Relaxed structures: Pm-3m PrHg(100) on Fm-3m TaN(100)

5 cells of PrHg(100) on 8 of TaN(100), with [02-1] along [001]; the film is strained by +2.6% and +2.6% in the plane and −5.3% along its normal. The learned potential PET-MAD placed the film on the substrate, for up to three pairs of terminations. DFT then relaxed up to 6 Å on each side of the interface, with the rest of the substrate held and the rest of the film rigid, and the same atoms of each slab alone.

The interface (20 Hg, 48 N, 20 Pr and 48 Ta atoms), relaxed in r2SCAN+rVV10:
136
Lattice="6.2063 6.2063 0 -6.2063 6.2063 0 0 0 40.32" pbc="T T F"
N -0.277 3.003 6.587
N 2.826 3.003 6.587
N -3.381 6.106 6.587
N -0.277 6.106 6.587
N 2.826 6.106 6.587
N 5.929 6.106 6.587
N -0.277 9.209 6.587
N 2.826 9.209 6.587
Ta 1.272 1.448 6.948
Ta -1.831 4.551 6.948
Ta 1.272 4.551 6.948
Ta 4.376 4.551 6.948
Ta -1.831 7.654 6.948
Ta 1.272 7.654 6.948
Ta 4.376 7.654 6.948
Ta 1.272 10.757 6.948
Ta -0.238 3.025 8.873
Ta 2.865 3.025 8.873
Ta -3.341 6.128 8.873
Ta -0.238 6.128 8.873
Ta 2.865 6.128 8.873
Ta 5.969 6.128 8.873
Ta -0.238 9.231 8.873
Ta 2.865 9.231 8.873
N 1.314 1.476 9.124
N -1.789 4.58 9.124
N 1.314 4.58 9.124
N 4.418 4.579 9.124
N -1.789 7.683 9.124
N 1.314 7.683 9.124
N 4.418 7.683 9.124
N 1.314 10.786 9.124
N -0.301 3.011 11.128
N 2.802 3.011 11.128
N -3.404 6.114 11.128
N -0.301 6.114 11.128
N 2.802 6.114 11.128
N 5.905 6.114 11.128
N -0.301 9.217 11.128
N 2.802 9.217 11.128
Ta 1.259 1.462 11.339
Ta -1.844 4.565 11.339
Ta 1.259 4.565 11.339
Ta 4.362 4.565 11.339
Ta -1.844 7.668 11.339
Ta 1.259 7.668 11.339
Ta 4.362 7.668 11.339
Ta 1.259 10.771 11.339
Ta -0.001 3.053 13.287
Ta 3.054 3.096 13.309
Ta -3.13 6.174 13.308
Ta -0.015 6.204 13.305
Ta 3.073 6.182 13.316
Ta 6.17 6.201 13.302
Ta -0.009 9.246 13.292
Ta 3.073 9.309 13.309
N -1.565 4.627 13.553
N 1.507 4.637 13.608
N -4.675 7.716 13.621
N -1.603 7.736 13.58
N 1.531 7.726 13.645
N 4.609 7.743 13.594
N -1.583 10.824 13.565
N 1.491 10.84 13.574
N -0.036 3.003 15.52
N -0.081 9.229 15.54
N 3.008 3.123 15.616
N -3.142 6.117 15.574
N -0.104 6.184 15.607
N 6.063 6.23 15.593
N 2.989 9.332 15.569
Ta -1.564 4.543 15.748
N 3.054 6.135 15.665
Ta 1.456 1.514 15.825
Ta 1.379 4.617 15.82
Ta 1.487 7.725 15.847
Ta -1.634 7.762 15.784
Ta 4.549 7.809 15.797
Ta -1.564 10.793 15.77
Ta 1.386 10.805 15.762
Ta -3.28 6.321 17.701
Ta -0.097 3.126 17.781
N -1.671 4.694 17.848
Ta -0.009 6.333 17.819
Ta -3.256 9.098 17.805
Ta 0.07 9.21 17.766
Ta 2.995 9.177 17.807
Ta 0.107 12.302 17.765
N 4.57 4.573 17.867
Ta 2.947 6.279 17.862
N 1.482 4.635 18.039
N 4.651 7.655 17.982
N -1.61 7.763 18.092
N 1.598 10.809 18.077
N 1.369 1.523 18.243
N 1.475 7.763 18.474
Pr -2.178 4.998 20.269
Pr -1.497 10.29 20.317
Pr -0.783 1.436 20.413
Pr 1.339 4.484 20.539
Pr 1.654 8.244 20.811
Hg -3.75 7.93 21.805
Hg 1.024 11.138 22.176
Hg -0.672 7.006 22.344
Hg 3.346 6.062 22.593
Hg -1.773 3.294 22.8
Pr -1.74 9.6 24.082
Pr -0.31 0.881 24.23
Pr 0.794 4.676 24.221
Pr -2.948 5.956 24.255
Pr 1.914 8.476 24.288
Hg 2.031 2.197 26.079
Hg -1.693 3.438 26.079
Hg 3.272 5.921 26.079
Hg -0.452 7.162 26.079
Hg 0.789 10.886 26.079
Pr -0.452 0.956 27.891
Pr 0.789 4.679 27.891
Pr -2.934 5.921 27.891
Pr 2.031 8.403 27.891
Pr -1.693 9.645 27.891
Hg 2.037 2.199 29.807
Hg -1.687 3.44 29.807
Hg 3.278 5.922 29.807
Hg -0.446 7.164 29.807
Hg 0.796 10.887 29.807
Pr -0.449 0.946 31.725
Pr 0.792 4.67 31.725
Pr -2.932 5.911 31.725
Pr 2.033 8.394 31.725
Pr -1.691 9.635 31.725
Hg 2.034 2.185 33.442
Hg -1.69 3.426 33.442
Hg 3.275 5.908 33.442
Hg -0.449 7.15 33.442
Hg 0.792 10.873 33.442

The strained slab of Pm-3m PrHg(100) alone (20 Hg and 20 Pr atoms), relaxed in r2SCAN+rVV10:
40
Lattice="6.2063 6.2063 0 -6.2063 6.2063 0 0 0 26.88" pbc="T T F"
Pr -0.719 0.85 7.219
Pr 0.522 4.574 7.219
Pr -3.202 5.815 7.219
Pr 1.764 8.298 7.219
Pr -1.96 9.539 7.219
Hg 1.764 2.092 8.711
Hg -1.96 3.333 8.711
Hg 3.005 5.816 8.711
Hg -0.719 7.057 8.711
Hg 0.523 10.781 8.711
Pr -0.72 0.852 10.71
Pr 0.521 4.575 10.71
Pr -3.203 5.817 10.71
Pr 1.762 8.299 10.71
Pr -1.962 9.54 10.71
Hg 1.761 2.094 12.538
Hg -1.962 3.336 12.538
Hg 3.003 5.818 12.538
Hg -0.721 7.059 12.538
Hg 0.52 10.783 12.538
Pr -0.721 0.853 14.35
Pr 0.52 4.577 14.35
Pr -3.204 5.818 14.35
Pr 1.762 8.301 14.35
Pr -1.962 9.542 14.35
Hg 1.768 2.096 16.266
Hg -1.956 3.337 16.266
Hg 3.009 5.82 16.266
Hg -0.715 7.061 16.266
Hg 0.526 10.785 16.266
Pr -0.719 0.843 18.184
Pr 0.523 4.567 18.184
Pr -3.201 5.809 18.184
Pr 1.764 8.291 18.184
Pr -1.96 9.532 18.184
Hg 1.764 2.082 19.901
Hg -1.959 3.323 19.901
Hg 3.006 5.806 19.901
Hg -0.718 7.047 19.901
Hg 0.523 10.771 19.901

The interface (20 Hg, 48 N, 20 Pr and 48 Ta atoms), relaxed in r2SCAN+rVV10:
136
Lattice="6.2063 6.2063 0 -6.2063 6.2063 0 0 0 40.32" pbc="T T F"
N -0.277 3.003 6.88
N 2.826 3.003 6.88
N -3.381 6.106 6.88
N -0.277 6.106 6.88
N 2.826 6.106 6.88
N 5.929 6.106 6.88
N -0.277 9.209 6.88
N 2.826 9.209 6.88
Ta 1.272 1.448 7.241
Ta -1.831 4.551 7.241
Ta 1.272 4.551 7.241
Ta 4.376 4.551 7.241
Ta -1.831 7.654 7.241
Ta 1.272 7.654 7.241
Ta 4.376 7.654 7.241
Ta 1.272 10.757 7.241
Ta -0.238 3.025 9.166
Ta 2.865 3.025 9.166
Ta -3.341 6.128 9.166
Ta -0.238 6.128 9.166
Ta 2.865 6.128 9.166
Ta 5.969 6.128 9.166
Ta -0.238 9.231 9.166
Ta 2.865 9.231 9.166
N 1.314 1.476 9.417
N -1.789 4.58 9.417
N 1.314 4.58 9.417
N 4.418 4.579 9.417
N -1.789 7.683 9.417
N 1.314 7.683 9.417
N 4.418 7.683 9.417
N 1.314 10.786 9.417
N -0.301 3.011 11.421
N 2.802 3.011 11.421
N -3.404 6.114 11.421
N -0.301 6.114 11.421
N 2.802 6.114 11.421
N 5.905 6.114 11.421
N -0.301 9.217 11.421
N 2.802 9.217 11.421
Ta 1.259 1.462 11.632
Ta -1.844 4.565 11.632
Ta 1.259 4.565 11.632
Ta 4.362 4.565 11.632
Ta -1.844 7.668 11.632
Ta 1.259 7.668 11.632
Ta 4.362 7.668 11.632
Ta 1.259 10.771 11.632
Ta -3.512 6.124 13.635
Ta -0.047 6.131 13.634
Ta 6.135 6.145 13.617
Ta -0.361 3.019 13.657
Ta 3.006 3.02 13.659
N -1.774 4.757 13.725
N 4.395 4.787 13.722
Ta 2.665 6.143 13.658
N -1.779 7.49 13.72
N 4.394 7.515 13.722
Ta -0.391 9.258 13.668
Ta 2.98 9.255 13.655
N 1.298 7.859 13.845
N 1.321 1.604 13.907
N 1.326 4.419 13.853
N 1.303 10.666 13.908
Ta -1.83 4.473 15.846
Ta 4.392 4.485 15.843
Ta -1.772 7.786 15.844
Ta 4.444 7.801 15.841
N 2.804 3.01 15.907
N -0.19 3.071 15.904
N -0.316 6.107 15.869
N 5.939 6.123 15.873
N -3.327 6.153 15.873
N 2.918 6.166 15.876
N 2.797 9.2 15.898
N -0.194 9.272 15.913
Ta 1.315 4.613 16.076
Ta 1.269 7.661 16.066
Ta 1.283 1.484 16.156
Ta 1.32 10.79 16.159
N -1.78 4.543 17.942
N 4.421 4.609 17.918
N -1.812 7.664 17.918
N 4.393 7.724 17.933
Ta 2.76 6.14 18.05
Ta -0.129 2.975 18.126
Ta 2.778 3.104 18.104
Ta -3.464 6.069 18.102
Ta -0.156 6.118 18.052
Ta 6.073 6.196 18.102
Ta -0.164 9.156 18.109
Ta 2.746 9.299 18.118
N 1.308 7.665 18.345
N 1.308 4.598 18.358
N 1.415 1.488 18.521
N 1.192 10.777 18.523
Hg -1.805 9.26 20.615
Hg -2.399 5.649 20.678
Hg 5.02 6.623 20.681
Hg 0.333 4.491 20.789
Hg 2.299 7.795 20.774
Pr 1.013 10.634 21.247
Pr 1.608 1.639 21.252
Pr 3.009 5.163 22.425
Pr -0.392 7.146 22.39
Pr -1.788 3.04 22.456
Hg -0.321 0.453 23.893
Hg -3.274 5.631 23.891
Hg 0.633 4.182 24.242
Hg 1.975 8.108 24.229
Hg -1.801 9.235 24.269
Pr -1.798 3.037 25.941
Pr 3.167 5.52 25.941
Pr -0.556 6.761 25.941
Pr -4.28 8.002 25.941
Pr 0.685 10.485 25.941
Hg 0.685 4.279 27.753
Hg -3.039 5.52 27.753
Hg 5.65 6.761 27.753
Hg 1.926 8.002 27.753
Hg -1.798 9.244 27.753
Pr -1.8 3.032 29.602
Pr 3.165 5.515 29.602
Pr -0.559 6.756 29.602
Pr -4.282 7.997 29.602
Pr 0.683 10.48 29.602
Hg 0.688 4.272 31.68
Hg -3.036 5.513 31.68
Hg 5.653 6.754 31.68
Hg 1.929 7.995 31.68
Hg -1.795 9.237 31.68
Pr -1.793 3.025 33.306
Pr 3.172 5.507 33.306
Pr -0.552 6.748 33.306
Pr -4.275 7.99 33.306
Pr 0.69 10.472 33.306

The strained slab of Pm-3m PrHg(100) alone (20 Hg and 20 Pr atoms), relaxed in r2SCAN+rVV10:
40
Lattice="6.2063 6.2063 0 -6.2063 6.2063 0 0 0 25.92" pbc="T T F"
Hg -0.547 0.569 6.654
Hg 0.695 4.292 6.654
Hg -3.029 5.534 6.654
Hg 1.936 8.016 6.654
Hg -1.788 9.258 6.654
Pr -1.788 3.051 8.336
Pr 3.177 5.534 8.336
Pr -0.547 6.775 8.336
Pr -4.271 8.016 8.336
Pr 0.695 10.499 8.336
Hg -0.546 0.573 10.246
Hg 0.695 4.297 10.246
Hg -3.028 5.538 10.246
Hg 1.937 8.021 10.246
Hg -1.787 9.262 10.246
Pr -1.789 3.056 12.052
Pr 3.176 5.538 12.052
Pr -0.547 6.78 12.052
Pr -4.271 8.021 12.052
Pr 0.694 10.504 12.052
Hg -0.547 0.573 13.863
Hg 0.694 4.297 13.863
Hg -3.03 5.538 13.863
Hg 1.935 8.021 13.863
Hg -1.789 9.262 13.863
Pr -1.791 3.051 15.712
Pr 3.174 5.533 15.712
Pr -0.55 6.775 15.712
Pr -4.273 8.016 15.712
Pr 0.692 10.498 15.712
Hg -0.544 0.567 17.791
Hg 0.697 4.29 17.791
Hg -3.027 5.532 17.791
Hg 1.938 8.014 17.791
Hg -1.786 9.255 17.791
Pr -1.784 3.043 19.416
Pr 3.181 5.526 19.416
Pr -0.543 6.767 19.416
Pr -4.266 8.008 19.416
Pr 0.699 10.491 19.416
